Relaxed structures: Pm-3m ScAl3(100) on Pbam PbZrO3(001)

4 cells of ScAl3(100) on 1 of PbZrO3(001), with [011] along [100]; the film is strained by +2.3% and +1.9% in the plane and −1.2% along its normal. The learned potential PET-MAD placed the film on the substrate, for up to three pairs of terminations. DFT then relaxed up to 6 Å on each side of the interface, with the rest of the substrate held and the rest of the film rigid, and the same atoms of each slab alone.

The interface (36 Al, 72 O, 24 Pb, 12 Sc and 24 Zr atoms), relaxed in r2SCAN+rVV10:
168
Lattice="5.8805 0 0 0 11.8044 0 0 0 48" pbc="T T F"
Pb 1.123 1.361 6.671
Pb 4.069 4.543 6.679
Pb 1.805 7.257 6.687
Pb 4.75 10.448 6.686
O 4.814 0.945 6.81
O 1.878 4.953 6.811
O 3.997 6.843 6.812
O 1.06 10.867 6.811
O 0.334 2.697 8.491
O 3.272 3.201 8.49
O 2.614 8.608 8.491
O 5.556 9.095 8.486
Zr 4.384 1.483 8.777
Zr 1.443 4.419 8.777
O 5.875 5.896 8.845
Zr 4.435 7.383 8.776
Zr 1.496 10.324 8.777
O 2.944 11.802 8.847
O 2.935 5.903 9.315
O 5.878 11.8 9.316
O 4.551 1.85 10.839
O 1.608 4.05 10.839
O 4.275 7.749 10.839
O 1.337 9.956 10.839
Pb 1.174 1.439 10.851
Pb 4.113 4.468 10.852
Pb 1.763 7.347 10.853
Pb 4.701 10.369 10.854
O 0 0 12.503
O 2.94 5.902 12.503
O 2.94 0 12.71
O 0 5.902 12.71
Zr 4.36 1.469 12.891
Zr 1.42 4.433 12.891
Zr 4.46 7.371 12.891
Zr 1.52 10.335 12.891
O 0.182 2.816 13.156
O 3.122 3.086 13.156
O 2.759 8.718 13.156
O 5.699 8.989 13.156
O 4.705 1.11 14.942
Pb 1.231 1.52 14.942
Pb 4.172 4.382 14.942
O 1.764 4.792 14.942
O 4.116 7.013 14.942
Pb 1.709 7.422 14.942
Pb 4.649 10.284 14.942
O 1.176 10.694 14.942
O 0.182 2.816 16.728
O 3.122 3.086 16.728
O 2.759 8.718 16.728
O 5.699 8.989 16.728
Zr 4.36 1.469 16.993
Zr 1.42 4.433 16.993
Zr 4.46 7.371 16.993
Zr 1.52 10.335 16.993
O 2.94 0 17.174
O 0 5.902 17.174
O 0 0 17.381
O 2.94 5.902 17.381
Pb 1.189 1.45 19.038
O 4.562 1.858 19.038
O 1.622 4.045 19.038
Pb 4.129 4.452 19.038
Pb 1.752 7.352 19.038
O 4.259 7.76 19.038
O 1.319 9.947 19.038
Pb 4.692 10.354 19.038
O 0 0 20.696
O 2.94 5.902 20.696
O 2.94 0 20.903
O 0 5.902 20.903
Zr 4.36 1.469 21.084
Zr 1.42 4.433 21.084
Zr 4.46 7.371 21.084
Zr 1.52 10.335 21.084
O 0.182 2.816 21.349
O 3.122 3.086 21.349
O 2.759 8.718 21.349
O 5.699 8.989 21.349
O 4.705 1.11 23.135
Pb 1.231 1.52 23.135
Pb 4.172 4.382 23.135
O 1.764 4.792 23.135
O 4.116 7.013 23.135
Pb 1.709 7.422 23.135
Pb 4.649 10.284 23.135
O 1.176 10.694 23.135
O 0.201 2.802 24.954
O 3.175 3.108 24.995
O 2.704 8.694 24.995
O 5.676 9.005 24.959
Zr 4.398 1.398 25.209
Zr 1.435 4.411 25.182
Zr 4.446 7.391 25.182
Zr 1.485 10.408 25.207
O 2.943 11.802 25.322
O 0.001 5.903 25.401
O 2.941 5.901 25.531
O 0 11.803 25.469
Pb 4.215 4.433 27.055
Pb 1.665 7.368 27.052
O 1.544 3.992 27.221
O 4.335 7.812 27.221
O 4.616 1.701 27.301
O 1.265 10.101 27.299
Pb 4.663 10.127 27.347
Pb 1.219 1.681 27.367
O 2.94 5.902 28.383
Zr 4.408 1.521 29.346
Zr 1.612 4.591 29.337
Zr 4.27 7.215 29.335
Zr 1.471 10.278 29.342
O 5.879 5.9 29.359
O 0.139 2.922 29.488
O 2.958 2.958 29.484
O 2.923 8.844 29.489
O 5.746 8.877 29.492
O 0 11.802 29.494
O 2.939 11.803 29.511
Al 0.041 3.028 31.331
Al 5.88 5.9 31.338
Al 5.841 8.772 31.334
Al 3.028 3.11 31.369
Al 2.855 8.694 31.373
Al 0 11.802 31.372
Al 2.94 11.802 31.384
Al 2.941 5.901 31.49
Al 1.485 1.498 33.224
Sc 4.428 1.512 33.188
Sc 1.453 10.29 33.19
Al 4.396 10.303 33.225
Sc 1.447 4.418 33.311
Sc 4.434 7.382 33.312
Al 4.409 4.462 33.353
Al 1.472 7.339 33.353
Al 0.001 2.942 35.302
Al 2.945 2.937 35.303
Al 0.001 5.9 35.339
Al 2.941 5.9 35.345
Al 2.937 8.864 35.303
Al 5.88 8.859 35.302
Al 0 11.803 35.264
Al 2.941 11.803 35.268
Al 1.472 1.474 37.323
Sc 4.41 1.474 37.314
Sc 1.47 4.425 37.314
Al 4.412 4.425 37.323
Al 1.472 7.376 37.323
Sc 4.41 7.376 37.314
Sc 1.47 10.327 37.314
Al 4.412 10.327 37.323
Al 0 0.002 39.368
Al 2.939 0.002 39.368
Al 2.941 2.953 39.368
Al 5.879 2.953 39.368
Al 0 5.904 39.368
Al 2.939 5.904 39.368
Al 2.941 8.855 39.368
Al 5.879 8.855 39.368
Al 1.47 1.476 41.357
Sc 4.407 1.476 41.352
Sc 1.467 4.427 41.352
Al 4.41 4.428 41.357
Al 1.47 7.379 41.357
Sc 4.407 7.378 41.352
Sc 1.467 10.329 41.352
Al 4.41 10.33 41.357

The strained slab of Pm-3m ScAl3(100) alone (36 Al and 12 Sc atoms), relaxed in r2SCAN+rVV10:
48
Lattice="5.8805 0 0 0 11.8044 0 0 0 24" pbc="T T F"
Al 0.003 2.948 6.895
Al 2.943 2.948 6.894
Al 0.003 5.899 6.894
Al 2.943 5.898 6.895
Al 0.002 8.85 6.896
Al 2.944 8.85 6.895
Al 0.003 11.801 6.895
Al 2.943 11.8 6.896
Al 1.473 1.472 8.926
Al 4.413 4.423 8.925
Al 1.473 7.374 8.926
Al 4.413 10.325 8.926
Sc 4.413 1.472 8.967
Sc 1.473 4.423 8.967
Sc 4.413 7.374 8.967
Sc 1.473 10.325 8.967
Al 0.003 2.947 10.989
Al 2.944 2.948 10.989
Al 0.003 5.898 10.989
Al 2.944 5.897 10.989
Al 0.003 8.849 10.989
Al 2.943 8.85 10.989
Al 0.003 11.801 10.989
Al 2.943 11.8 10.989
Al 1.475 1.471 13.026
Sc 4.413 1.471 13.017
Sc 1.473 4.422 13.017
Al 4.415 4.423 13.026
Al 1.475 7.374 13.026
Sc 4.413 7.373 13.017
Sc 1.473 10.324 13.017
Al 4.415 10.325 13.026
Al 0.003 -0.001 15.072
Al 2.942 -0.001 15.071
Al 0.002 2.95 15.071
Al 2.944 2.95 15.072
Al 0.003 5.901 15.072
Al 2.942 5.901 15.071
Al 0.002 8.852 15.071
Al 2.944 8.852 15.072
Al 1.472 1.474 17.06
Sc 4.41 1.473 17.055
Sc 1.47 4.424 17.055
Al 4.413 4.425 17.06
Al 1.472 7.376 17.06
Sc 4.41 7.375 17.055
Sc 1.47 10.326 17.055
Al 4.413 10.327 17.06

The interface (36 Al, 72 O, 24 Pb, 12 Sc and 24 Zr atoms), relaxed in r2SCAN+rVV10:
168
Lattice="5.8805 0 0 0 11.8044 0 0 0 48" pbc="T T F"
Pb 0.816 1.592 6.624
Pb 3.758 4.315 6.624
O 4.185 7.847 6.928
O 1.24 9.854 6.927
Pb 1.85 7.668 6.966
Pb 4.792 10.034 6.961
O 4.606 2.264 7.091
O 1.671 3.641 7.09
O 0.28 0.316 8.517
O 3.228 5.578 8.523
O 0.258 6.092 8.759
O 3.192 11.617 8.755
Zr 4.489 7.271 8.894
Zr 1.544 10.436 8.892
Zr 4.364 1.495 9.028
Zr 1.427 4.406 9.027
O 2.529 8.52 9.033
O 5.467 9.186 9.032
O 2.973 2.888 9.534
O 0.034 3.013 9.532
O 4.71 1.018 11.037
Pb 1.242 1.542 11.015
Pb 4.179 4.365 11.015
O 1.774 4.884 11.038
O 4.12 7.146 10.957
Pb 1.685 7.46 11.025
Pb 4.629 10.252 11.027
O 1.182 10.557 10.956
O 0.182 2.816 12.799
O 3.122 3.086 12.799
O 2.759 8.718 12.799
O 5.699 8.989 12.799
Zr 4.36 1.469 13.064
Zr 1.42 4.433 13.064
Zr 4.46 7.371 13.064
Zr 1.52 10.335 13.064
O 2.94 0 13.244
O 0 5.902 13.244
O 0 0 13.451
O 2.94 5.902 13.451
Pb 1.189 1.45 15.109
O 4.562 1.858 15.109
O 1.622 4.045 15.109
Pb 4.129 4.452 15.109
Pb 1.752 7.352 15.109
O 4.259 7.76 15.109
O 1.319 9.947 15.109
Pb 4.692 10.354 15.109
O 0 0 16.767
O 2.94 5.902 16.767
O 2.94 0 16.974
O 0 5.902 16.974
Zr 4.36 1.469 17.155
Zr 1.42 4.433 17.155
Zr 4.46 7.371 17.155
Zr 1.52 10.335 17.155
O 0.182 2.816 17.42
O 3.122 3.086 17.42
O 2.759 8.718 17.42
O 5.699 8.989 17.42
O 4.705 1.11 19.206
Pb 1.231 1.52 19.206
Pb 4.172 4.382 19.206
O 1.764 4.792 19.206
O 4.116 7.013 19.206
Pb 1.709 7.422 19.206
Pb 4.649 10.284 19.206
O 1.176 10.694 19.206
O 0.182 2.816 20.992
O 3.122 3.086 20.992
O 2.759 8.718 20.992
O 5.699 8.989 20.992
Zr 4.36 1.469 21.257
Zr 1.42 4.433 21.257
Zr 4.46 7.371 21.257
Zr 1.52 10.335 21.257
O 2.94 0 21.438
O 0 5.902 21.438
O 0 0 21.645
O 2.94 5.902 21.645
Pb 1.189 1.45 23.302
O 4.562 1.858 23.302
O 1.622 4.045 23.302
Pb 4.129 4.452 23.302
Pb 1.752 7.352 23.302
O 4.259 7.76 23.302
O 1.319 9.947 23.302
Pb 4.692 10.354 23.302
O 0 0 24.96
O 2.94 5.902 24.96
O 2.941 0 25.274
Zr 4.37 1.49 25.348
Zr 1.43 4.413 25.347
O 5.879 5.901 25.275
Zr 4.45 7.394 25.349
Zr 1.51 10.313 25.348
O 0.237 2.771 25.588
O 3.177 3.131 25.588
O 2.701 8.671 25.587
O 5.642 9.035 25.587
O 4.731 1.153 27.397
Pb 1.24 1.434 27.414
Pb 4.182 4.47 27.413
O 1.791 4.749 27.396
O 4.091 7.056 27.398
Pb 1.702 7.335 27.419
Pb 4.642 10.377 27.421
O 1.152 10.649 27.397
O 2.933 0.006 29.531
Zr 4.401 1.465 29.493
O 0.085 2.884 29.476
O 3.024 3.016 29.476
Zr 1.46 4.435 29.488
O 5.872 5.89 29.532
Zr 4.423 7.365 29.493
O 2.874 8.803 29.481
O 5.816 8.9 29.482
Zr 1.483 10.338 29.489
O 2.929 5.912 29.629
O 5.868 11.789 29.628
Al 2.935 0.006 31.442
Al 0.019 2.925 31.425
Al 2.958 2.973 31.425
Al 5.875 5.894 31.443
Al 2.932 8.837 31.427
Al 5.873 8.866 31.427
Al 2.937 5.903 31.479
Al 5.878 11.8 31.478
Sc 4.406 1.482 33.269
Sc 1.466 4.416 33.268
Sc 4.416 7.383 33.269
Sc 1.476 10.32 33.268
Al 1.468 1.472 33.359
Al 4.409 4.426 33.358
Al 1.473 7.373 33.356
Al 4.414 10.33 33.356
Al 0.001 -0.001 35.329
Al 0.001 2.949 35.335
Al 2.942 2.95 35.335
Al 0.001 5.9 35.332
Al 2.941 5.899 35.329
Al 0 8.852 35.334
Al 2.94 8.851 35.334
Al 2.941 11.802 35.332
Al 1.472 1.474 37.347
Sc 4.41 1.474 37.338
Sc 1.47 4.425 37.338
Al 4.413 4.425 37.347
Al 1.472 7.376 37.347
Sc 4.41 7.376 37.338
Sc 1.47 10.327 37.338
Al 4.413 10.327 37.347
Al 0.001 0.002 39.392
Al 2.94 0.002 39.392
Al -0.001 2.953 39.392
Al 2.941 2.953 39.392
Al 0.001 5.904 39.392
Al 2.94 5.904 39.392
Al -0.001 8.855 39.392
Al 2.941 8.855 39.392
Al 1.47 1.476 41.38
Sc 4.407 1.476 41.375
Sc 1.467 4.427 41.375
Al 4.41 4.428 41.38
Al 1.47 7.379 41.38
Sc 4.407 7.378 41.375
Sc 1.467 10.329 41.375
Al 4.41 10.33 41.38

The interface (36 Al, 72 O, 24 Pb, 12 Sc and 24 Zr atoms), relaxed in r2SCAN+rVV10:
168
Lattice="5.8805 0 0 0 11.8044 0 0 0 50.4" pbc="T T F"
O 0.055 2.835 7.572
O 2.994 3.064 7.573
O 2.888 8.742 7.569
O 5.832 8.959 7.559
O 2.938 0.002 7.846
Zr 4.312 1.585 7.873
Zr 1.372 4.317 7.875
O 5.872 5.895 7.851
Zr 4.505 7.492 7.873
Zr 1.564 10.216 7.876
O 2.937 5.903 8.156
O 0.001 11.802 8.156
Pb 1.255 1.322 9.671
Pb 4.201 4.589 9.668
Pb 1.68 7.224 9.68
Pb 4.617 10.495 9.687
O 4.401 1.775 9.813
O 1.453 4.12 9.814
O 4.426 7.681 9.814
O 1.484 10.019 9.815
O 0.002 0 11.411
O 2.937 5.905 11.407
O 5.878 5.901 11.749
O 2.945 11.802 11.746
Zr 4.368 1.481 11.89
Zr 1.427 4.426 11.888
Zr 4.452 7.381 11.889
Zr 1.513 10.328 11.889
O 0.182 2.816 12.146
O 3.122 3.086 12.146
O 2.759 8.718 12.146
O 5.699 8.989 12.146
O 4.705 1.11 13.932
Pb 1.231 1.52 13.932
Pb 4.172 4.382 13.932
O 1.764 4.792 13.932
O 4.116 7.013 13.932
Pb 1.709 7.422 13.932
Pb 4.649 10.284 13.932
O 1.176 10.694 13.932
O 0.182 2.816 15.718
O 3.122 3.086 15.718
O 2.759 8.718 15.718
O 5.699 8.989 15.718
Zr 4.36 1.469 15.983
Zr 1.42 4.433 15.983
Zr 4.46 7.371 15.983
Zr 1.52 10.335 15.983
O 2.94 0 16.164
O 0 5.902 16.164
O 0 0 16.371
O 2.94 5.902 16.371
Pb 1.189 1.45 18.029
O 4.562 1.858 18.029
O 1.622 4.045 18.029
Pb 4.129 4.452 18.029
Pb 1.752 7.352 18.029
O 4.259 7.76 18.029
O 1.319 9.947 18.029
Pb 4.692 10.354 18.029
O 0 0 19.686
O 2.94 5.902 19.686
O 2.94 0 19.893
O 0 5.902 19.893
Zr 4.36 1.469 20.074
Zr 1.42 4.433 20.074
Zr 4.46 7.371 20.074
Zr 1.52 10.335 20.074
O 0.182 2.816 20.339
O 3.122 3.086 20.339
O 2.759 8.718 20.339
O 5.699 8.989 20.339
O 4.705 1.11 22.125
Pb 1.231 1.52 22.125
Pb 4.172 4.382 22.125
O 1.764 4.792 22.125
O 4.116 7.013 22.125
Pb 1.709 7.422 22.125
Pb 4.649 10.284 22.125
O 1.176 10.694 22.125
O 0.182 2.816 23.911
O 3.122 3.086 23.911
O 2.759 8.718 23.911
O 5.699 8.989 23.911
Zr 4.36 1.469 24.176
Zr 1.42 4.433 24.176
Zr 4.46 7.371 24.176
Zr 1.52 10.335 24.176
O 2.94 0 24.357
O 0 5.902 24.357
O 0 0 24.564
O 2.94 5.902 24.564
Pb 1.212 1.426 26.219
O 4.535 1.837 26.22
O 1.593 4.064 26.22
Pb 4.152 4.477 26.219
Pb 1.728 7.325 26.217
O 4.286 7.741 26.22
O 1.347 9.965 26.22
Pb 4.667 10.382 26.217
O 2.94 5.901 27.882
O 0 11.802 27.882
O 5.88 5.901 28.002
O 2.942 11.802 28.003
Zr 4.346 1.499 28.25
Zr 1.405 4.402 28.25
Zr 4.475 7.401 28.249
Zr 1.535 10.305 28.249
O 0.038 2.913 28.479
O 2.978 2.986 28.478
O 2.904 8.817 28.483
O 5.845 8.887 28.483
Pb 1.334 1.365 30.133
Pb 4.274 4.535 30.133
Pb 1.607 7.269 30.13
Pb 4.548 10.436 30.131
O 4.593 1.198 30.422
O 1.653 4.7 30.422
O 4.229 7.099 30.422
O 1.288 10.604 30.422
Sc 4.454 1.423 32.404
Sc 1.514 4.474 32.403
Sc 4.368 7.324 32.403
Sc 1.428 10.376 32.403
Al 1.494 1.513 32.997
Al 4.434 4.383 32.997
Al 1.448 7.416 32.997
Al 4.388 10.285 32.996
Al 0.001 5.899 34.741
Al 2.941 5.899 34.736
Al 0.001 11.801 34.736
Al 2.941 11.801 34.741
Al 0.012 2.946 34.755
Al 2.953 2.949 34.755
Al 2.929 8.848 34.754
Al 5.869 8.852 34.754
Al 1.472 1.475 36.829
Sc 4.413 1.466 36.82
Sc 1.473 4.428 36.82
Al 4.413 4.421 36.829
Al 1.469 7.377 36.829
Sc 4.409 7.369 36.82
Sc 1.469 10.33 36.82
Al 4.409 10.323 36.829
Al 2.943 2.946 38.851
Al 5.88 2.95 38.852
Al 0.003 5.897 38.851
Al 2.94 5.901 38.852
Al 2.943 8.848 38.851
Al 5.88 8.852 38.852
Al 0.003 11.799 38.851
Al 2.94 11.803 38.852
Al 1.47 1.472 40.916
Sc 4.409 1.471 40.852
Sc 1.468 4.422 40.852
Al 4.41 4.423 40.916
Al 1.47 7.374 40.916
Sc 4.409 7.373 40.852
Sc 1.468 10.324 40.852
Al 4.41 10.325 40.916
Al 0.001 -0.001 42.914
Al 5.88 2.948 42.91
Al 2.942 2.95 42.914
Al 0.001 5.901 42.914
Al 2.939 5.899 42.91
Al 2.942 8.852 42.914
Al 5.88 8.85 42.91
Al 2.939 11.801 42.91

The strained slab of Pm-3m ScAl3(100) alone (36 Al and 12 Sc atoms), relaxed in r2SCAN+rVV10:
48
Lattice="5.8805 0 0 0 11.8044 0 0 0 24" pbc="T T F"
Sc 4.412 1.467 6.893
Sc 1.472 4.418 6.893
Sc 4.412 7.369 6.893
Sc 1.472 10.32 6.893
Al 1.472 1.467 6.954
Al 4.412 4.418 6.954
Al 1.472 7.37 6.954
Al 4.412 10.32 6.954
Al 0.002 2.943 8.903
Al 2.943 2.942 8.903
Al 0.003 5.894 8.903
Al 2.942 5.894 8.903
Al 0.002 8.845 8.903
Al 2.943 8.845 8.903
Al 0.003 11.796 8.903
Al 2.942 11.796 8.903
Al 1.473 1.467 10.97
Sc 4.413 1.466 10.96
Sc 1.473 4.417 10.96
Al 4.413 4.418 10.97
Al 1.473 7.369 10.97
Sc 4.413 7.369 10.96
Sc 1.473 10.32 10.96
Al 4.413 10.32 10.97
Al 0.001 2.944 12.998
Al 2.944 2.941 12.997
Al 0.004 5.892 12.997
Al 2.941 5.895 12.998
Al 0.001 8.846 12.998
Al 2.944 8.843 12.997
Al 0.004 11.794 12.997
Al 2.941 11.797 12.998
Sc 4.41 1.465 14.998
Sc 1.47 4.416 14.998
Sc 4.41 7.367 14.998
Sc 1.47 10.318 14.998
Al 1.472 1.466 15.062
Al 4.412 4.418 15.062
Al 1.472 7.369 15.062
Al 4.412 10.32 15.062
Al 0.001 2.942 17.057
Al 2.943 2.945 17.06
Al 0.003 5.896 17.06
Al 2.941 5.894 17.057
Al 0.001 8.845 17.057
Al 2.943 8.847 17.06
Al 0.003 11.798 17.06
Al 2.941 11.796 17.057
